Relaxed structures from a DFT study of Ru(tmm) adsorbed on Al-terminated RuAl(100)

They can include metastable forms and reference structures, such as a clean host or a free molecule. Learned potentials proposed many of the starting structures, and made any amorphous part.

A slab (Al48C4H6Ru37), relaxed in rev-vdW-DF2 with the first 48 atoms held:
95
Lattice="10.7907 0 0 -4.1503 9.9606 0 0 0 25" pbc="T T F"
Al 0 0 6
Al 4.15 0.83 6
Al 8.3 1.66 6
Al 1.66 2.49 6
Al 5.81 3.32 6
Al -0.83 4.15 6
Al 3.32 4.98 6
Al 7.471 5.81 6
Al 0.83 6.64 6
Al 4.98 7.471 6
Al -1.66 8.3 6
Al 2.49 9.131 6
Ru 2.075 0.415 7.496
Ru 6.225 1.245 7.496
Ru -0.415 2.075 7.496
Ru 3.735 2.905 7.496
Ru 7.886 3.735 7.496
Ru 1.245 4.565 7.496
Ru 5.395 5.395 7.496
Ru -1.245 6.225 7.496
Ru 2.905 7.056 7.496
Ru 7.055 7.886 7.496
Ru 0.415 8.716 7.496
Ru 4.565 9.546 7.496
Al 0 0 8.993
Al 4.15 0.83 8.993
Al 8.3 1.66 8.993
Al 1.66 2.49 8.993
Al 5.81 3.32 8.993
Al -0.83 4.15 8.993
Al 3.32 4.98 8.993
Al 7.471 5.81 8.993
Al 0.83 6.64 8.993
Al 4.98 7.471 8.993
Al -1.66 8.3 8.993
Al 2.49 9.131 8.993
Ru 2.075 0.415 10.489
Ru 6.225 1.245 10.489
Ru -0.415 2.075 10.489
Ru 3.735 2.905 10.489
Ru 7.886 3.735 10.489
Ru 1.245 4.565 10.489
Ru 5.395 5.395 10.489
Ru -1.245 6.225 10.489
Ru 2.905 7.056 10.489
Ru 7.055 7.886 10.489
Ru 0.415 8.716 10.489
Ru 4.565 9.546 10.489
Al 4.155 0.827 11.968
Al 8.299 1.657 11.966
Al 1.654 2.493 11.967
Al 5.811 3.324 11.973
Al -0.82 4.15 11.97
Al 3.324 4.981 11.971
Al 7.473 5.817 11.982
Al 0.827 6.638 11.961
Al 4.987 7.475 11.981
Al -1.683 8.296 11.98
Al 2.487 9.146 11.969
Al 6.642 9.938 11.981
Ru 2.071 0.411 13.528
Ru -0.412 2.074 13.536
Ru 3.734 2.906 13.491
Ru 7.887 3.724 13.507
Ru 5.398 5.4 13.454
Ru -1.235 6.223 13.525
Ru 2.89 7.058 13.49
Ru 0.413 8.72 13.533
Ru 4.56 9.545 13.532
Ru 6.222 1.28 13.559
Ru 1.279 4.575 13.553
Ru 7.021 7.835 13.632
Al 10.787 0.003 14.793
Al 4.143 0.852 14.792
Al 8.3 1.659 14.799
Al 1.683 2.494 14.792
Al -0.807 4.148 14.78
Al 0.837 6.641 14.797
Al -1.654 8.3 14.789
Al 2.48 9.146 14.782
Al 5.768 3.375 14.894
Al 3.388 4.98 14.885
Al 7.599 5.746 14.909
Al 4.863 7.527 14.91
Ru 5.584 5.612 16.224
C 7.028 5.649 17.938
C 4.918 4.46 18.01
H 7.607 6.571 18.034
C 4.935 6.883 17.952
H 5.462 7.835 18.05
H 7.589 4.724 18.088
H 3.854 6.926 18.108
H 5.426 3.504 18.156
H 3.837 4.437 18.162
C 5.634 5.674 18.289

A slab (Al48C4H6Ru37), relaxed in rev-vdW-DF2 with the first 48 atoms held:
95
Lattice="10.7907 0 0 -4.1503 9.9606 0 0 0 25" pbc="T T F"
Al 0 0 6
Al 4.15 0.83 6
Al 8.3 1.66 6
Al 1.66 2.49 6
Al 5.81 3.32 6
Al -0.83 4.15 6
Al 3.32 4.98 6
Al 7.471 5.81 6
Al 0.83 6.64 6
Al 4.98 7.471 6
Al -1.66 8.3 6
Al 2.49 9.131 6
Ru 2.075 0.415 7.496
Ru 6.225 1.245 7.496
Ru -0.415 2.075 7.496
Ru 3.735 2.905 7.496
Ru 7.886 3.735 7.496
Ru 1.245 4.565 7.496
Ru 5.395 5.395 7.496
Ru -1.245 6.225 7.496
Ru 2.905 7.056 7.496
Ru 7.055 7.886 7.496
Ru 0.415 8.716 7.496
Ru 4.565 9.546 7.496
Al 0 0 8.993
Al 4.15 0.83 8.993
Al 8.3 1.66 8.993
Al 1.66 2.49 8.993
Al 5.81 3.32 8.993
Al -0.83 4.15 8.993
Al 3.32 4.98 8.993
Al 7.471 5.81 8.993
Al 0.83 6.64 8.993
Al 4.98 7.471 8.993
Al -1.66 8.3 8.993
Al 2.49 9.131 8.993
Ru 2.075 0.415 10.489
Ru 6.225 1.245 10.489
Ru -0.415 2.075 10.489
Ru 3.735 2.905 10.489
Ru 7.886 3.735 10.489
Ru 1.245 4.565 10.489
Ru 5.395 5.395 10.489
Ru -1.245 6.225 10.489
Ru 2.905 7.056 10.489
Ru 7.055 7.886 10.489
Ru 0.415 8.716 10.489
Ru 4.565 9.546 10.489
Al 0.003 0.006 11.983
Al 4.147 0.828 11.96
Al 8.307 1.664 11.98
Al 1.637 2.486 11.98
Al 5.807 3.336 11.969
Al -0.829 4.128 11.981
Al 3.325 4.977 11.968
Al 7.469 5.808 11.967
Al 0.823 6.643 11.967
Al 4.981 7.474 11.974
Al -1.651 8.3 11.97
Al 2.494 9.132 11.97
Ru 2.087 0.413 13.524
Ru 6.21 1.248 13.488
Ru 3.734 2.909 13.533
Ru 7.881 3.733 13.533
Ru 1.24 4.562 13.528
Ru -1.242 6.224 13.535
Ru 2.903 7.056 13.491
Ru 7.056 7.875 13.511
Ru 4.567 9.55 13.454
Ru -0.45 2.026 13.631
Ru 5.392 5.429 13.56
Ru 0.449 8.726 13.552
Al 4.159 0.831 14.797
Al 1.666 2.49 14.788
Al 5.801 3.334 14.783
Al -0.834 4.153 14.794
Al 3.312 5.002 14.792
Al 7.47 5.808 14.799
Al 0.852 6.645 14.792
Al -1.636 8.298 14.779
Al 8.183 1.711 14.912
Al 4.935 7.523 14.895
Al 2.558 9.132 14.883
Al -4.016 9.902 14.909
Ru 4.766 9.753 16.223
C 6.216 9.807 17.931
H 0.137 0.779 18.03
C 8.254 1.042 17.961
C 4.128 8.579 18.005
H 7.174 1.068 18.121
H 8.766 2.002 18.06
H 4.653 7.632 18.145
H 6.796 8.893 18.075
H 3.048 8.539 18.161
C 4.825 9.805 18.289

A slab (Al48C4H6Ru37), relaxed in rev-vdW-DF2 with the first 48 atoms held:
95
Lattice="10.7907 0 0 -4.1503 9.9606 0 0 0 25" pbc="T T F"
Al 0 0 6
Al 4.15 0.83 6
Al 8.3 1.66 6
Al 1.66 2.49 6
Al 5.81 3.32 6
Al -0.83 4.15 6
Al 3.32 4.98 6
Al 7.471 5.81 6
Al 0.83 6.64 6
Al 4.98 7.471 6
Al -1.66 8.3 6
Al 2.49 9.131 6
Ru 2.075 0.415 7.496
Ru 6.225 1.245 7.496
Ru -0.415 2.075 7.496
Ru 3.735 2.905 7.496
Ru 7.886 3.735 7.496
Ru 1.245 4.565 7.496
Ru 5.395 5.395 7.496
Ru -1.245 6.225 7.496
Ru 2.905 7.056 7.496
Ru 7.055 7.886 7.496
Ru 0.415 8.716 7.496
Ru 4.565 9.546 7.496
Al 0 0 8.993
Al 4.15 0.83 8.993
Al 8.3 1.66 8.993
Al 1.66 2.49 8.993
Al 5.81 3.32 8.993
Al -0.83 4.15 8.993
Al 3.32 4.98 8.993
Al 7.471 5.81 8.993
Al 0.83 6.64 8.993
Al 4.98 7.471 8.993
Al -1.66 8.3 8.993
Al 2.49 9.131 8.993
Ru 2.075 0.415 10.489
Ru 6.225 1.245 10.489
Ru -0.415 2.075 10.489
Ru 3.735 2.905 10.489
Ru 7.886 3.735 10.489
Ru 1.245 4.565 10.489
Ru 5.395 5.395 10.489
Ru -1.245 6.225 10.489
Ru 2.905 7.056 10.489
Ru 7.055 7.886 10.489
Ru 0.415 8.716 10.489
Ru 4.565 9.546 10.489
Al 4.157 0.827 11.967
Al 8.302 1.663 11.966
Al 1.655 2.494 11.968
Al 5.808 3.343 11.981
Al -0.826 4.135 11.969
Al 3.343 4.986 11.98
Al 7.464 5.806 11.981
Al 0.833 6.643 11.961
Al 4.978 7.464 11.982
Al -1.664 8.3 11.971
Al 2.479 9.131 11.97
Al 6.64 9.957 11.973
Ru 2.076 0.414 13.491
Ru 6.222 1.247 13.536
Ru 3.739 2.909 13.527
Ru 7.891 3.736 13.532
Ru 1.247 4.561 13.534
Ru -1.23 6.223 13.49
Ru 2.895 7.058 13.525
Ru 7.053 7.881 13.454
Ru 4.563 9.557 13.506
Ru -0.411 2.041 13.559
Ru 5.43 5.446 13.633
Ru 0.381 8.706 13.554
Al 4.127 0.826 14.792
Al 8.302 1.661 14.799
Al 1.667 2.468 14.792
Al 5.814 3.317 14.793
Al -0.82 4.135 14.782
Al 3.314 4.981 14.789
Al 0.823 6.64 14.797
Al 2.467 9.133 14.78
Al 7.588 5.752 14.911
Al 4.852 7.536 14.909
Al -1.728 8.301 14.886
Al -4.109 9.905 14.894
Ru 6.867 7.667 16.224
C 5.419 7.638 17.934
C 7.506 6.394 17.955
H 4.835 6.72 18.029
C -3.256 8.817 18.01
H 6.974 5.444 18.051
H -2.205 6.346 18.113
H 4.862 8.566 18.083
H -2.176 8.834 18.166
H -3.76 9.775 18.154
C 6.811 7.606 18.289

A slab (Al48C4H6Ru37), relaxed in rev-vdW-DF2 with the first 48 atoms held:
95
Lattice="10.7907 0 0 -4.1503 9.9606 0 0 0 25" pbc="T T F"
Al 0 0 6
Al 4.15 0.83 6
Al 8.3 1.66 6
Al 1.66 2.49 6
Al 5.81 3.32 6
Al -0.83 4.15 6
Al 3.32 4.98 6
Al 7.471 5.81 6
Al 0.83 6.64 6
Al 4.98 7.471 6
Al -1.66 8.3 6
Al 2.49 9.131 6
Ru 2.075 0.415 7.496
Ru 6.225 1.245 7.496
Ru -0.415 2.075 7.496
Ru 3.735 2.905 7.496
Ru 7.886 3.735 7.496
Ru 1.245 4.565 7.496
Ru 5.395 5.395 7.496
Ru -1.245 6.225 7.496
Ru 2.905 7.056 7.496
Ru 7.055 7.886 7.496
Ru 0.415 8.716 7.496
Ru 4.565 9.546 7.496
Al 0 0 8.993
Al 4.15 0.83 8.993
Al 8.3 1.66 8.993
Al 1.66 2.49 8.993
Al 5.81 3.32 8.993
Al -0.83 4.15 8.993
Al 3.32 4.98 8.993
Al 7.471 5.81 8.993
Al 0.83 6.64 8.993
Al 4.98 7.471 8.993
Al -1.66 8.3 8.993
Al 2.49 9.131 8.993
Ru 2.075 0.415 10.489
Ru 6.225 1.245 10.489
Ru -0.415 2.075 10.489
Ru 3.735 2.905 10.489
Ru 7.886 3.735 10.489
Ru 1.245 4.565 10.489
Ru 5.395 5.395 10.489
Ru -1.245 6.225 10.489
Ru 2.905 7.056 10.489
Ru 7.055 7.886 10.489
Ru 0.415 8.716 10.489
Ru 4.565 9.546 10.489
Al -0.005 0.009 11.97
Al 4.154 0.807 11.98
Al 8.306 1.655 11.967
Al 1.659 2.487 11.96
Al 5.805 3.324 11.968
Al -0.831 4.155 11.971
Al 3.336 4.983 11.969
Al 7.473 5.812 11.974
Al 0.831 6.648 11.981
Al 4.978 7.468 11.967
Al -1.655 8.305 11.983
Al 2.468 9.124 11.981
Ru 2.068 0.425 13.524
Ru 6.224 1.24 13.528
Ru 3.74 2.905 13.533
Ru 7.887 3.735 13.491
Ru 1.253 4.552 13.49
Ru -1.241 6.229 13.454
Ru 2.906 7.05 13.532
Ru 7.045 7.883 13.508
Ru 4.562 9.548 13.536
Ru -0.419 2.111 13.553
Ru 5.428 5.405 13.559
Ru 0.382 8.664 13.632
Al 10.78 0.021 14.78
Al 4.147 0.835 14.789
Al 8.296 1.683 14.792
Al 1.657 2.497 14.797
Al 5.834 3.322 14.792
Al 3.338 4.977 14.783
Al 4.979 7.469 14.799
Al 2.494 9.128 14.793
Al -0.856 4.214 14.886
Al 7.537 5.793 14.895
Al 0.927 6.554 14.911
Al -1.769 8.398 14.909
Ru -1.121 6.488 16.223
C -1.644 7.845 17.928
C -1.933 5.441 18.013
C 0.298 6.385 17.954
H 0.975 7.238 18.047
H -1.015 8.734 18.023
H 0.752 5.405 18.117
H -2.714 8.009 18.076
H -1.538 4.435 18.171
H 7.78 5.544 18.158
C -1.087 6.57 18.288

A slab (Al48C4H6Ru37), relaxed in rev-vdW-DF2 with the first 48 atoms held:
95
Lattice="10.7907 0 0 -4.1503 9.9606 0 0 0 25" pbc="T T F"
Al 0 0 6
Al 4.15 0.83 6
Al 8.3 1.66 6
Al 1.66 2.49 6
Al 5.81 3.32 6
Al -0.83 4.15 6
Al 3.32 4.98 6
Al 7.471 5.81 6
Al 0.83 6.64 6
Al 4.98 7.471 6
Al -1.66 8.3 6
Al 2.49 9.131 6
Ru 2.075 0.415 7.496
Ru 6.225 1.245 7.496
Ru -0.415 2.075 7.496
Ru 3.735 2.905 7.496
Ru 7.886 3.735 7.496
Ru 1.245 4.565 7.496
Ru 5.395 5.395 7.496
Ru -1.245 6.225 7.496
Ru 2.905 7.056 7.496
Ru 7.055 7.886 7.496
Ru 0.415 8.716 7.496
Ru 4.565 9.546 7.496
Al 0 0 8.993
Al 4.15 0.83 8.993
Al 8.3 1.66 8.993
Al 1.66 2.49 8.993
Al 5.81 3.32 8.993
Al -0.83 4.15 8.993
Al 3.32 4.98 8.993
Al 7.471 5.81 8.993
Al 0.83 6.64 8.993
Al 4.98 7.471 8.993
Al -1.66 8.3 8.993
Al 2.49 9.131 8.993
Ru 2.075 0.415 10.489
Ru 6.225 1.245 10.489
Ru -0.415 2.075 10.489
Ru 3.735 2.905 10.489
Ru 7.886 3.735 10.489
Ru 1.245 4.565 10.489
Ru 5.395 5.395 10.489
Ru -1.245 6.225 10.489
Ru 2.905 7.056 10.489
Ru 7.055 7.886 10.489
Ru 0.415 8.716 10.489
Ru 4.565 9.546 10.489
Al 4.143 0.841 11.986
Al 8.287 1.663 11.963
Al 1.673 2.487 11.983
Al 5.797 3.319 11.982
Al -0.828 4.153 11.969
Al 3.328 4.973 11.986
Al 7.474 5.805 11.958
Al 0.831 6.639 11.974
Al 4.972 7.474 11.966
Al -1.653 8.309 11.965
Al 2.484 9.129 11.97
Al -4.149 9.957 11.962
Ru 1.247 4.561 13.449
Ru 2.071 0.416 13.548
Ru 6.218 1.25 13.527
Ru -0.431 2.07 13.479
Ru 5.415 5.404 13.523
Ru -1.246 6.225 13.494
Ru 2.893 7.056 13.524
Ru 7.06 7.887 13.513
Ru 4.556 9.553 13.538
Ru 3.696 2.928 13.628
Ru 7.914 3.742 13.551
Ru 0.419 8.69 13.557
Al 10.782 0.001 14.783
Al 4.151 0.811 14.799
Al 8.304 1.67 14.794
Al 5.833 3.327 14.787
Al 7.493 5.82 14.794
Al 4.991 7.482 14.776
Al -1.664 8.284 14.793
Al 2.483 9.134 14.798
Al 1.566 2.424 14.907
Al -0.765 4.166 14.876
Al 3.445 5.069 14.904
Al 0.795 6.582 14.896
Ru 1.525 4.5 16.219
C 2.915 4.94 17.916
C 1.312 3.117 17.965
H 3.754 4.247 18.018
C 0.541 5.415 17.997
H 2.108 2.376 18.067
H 0.299 2.741 18.125
H 3.161 5.996 18.051
H 0.729 6.483 18.129
H -0.493 5.103 18.157
C 1.601 4.487 18.284
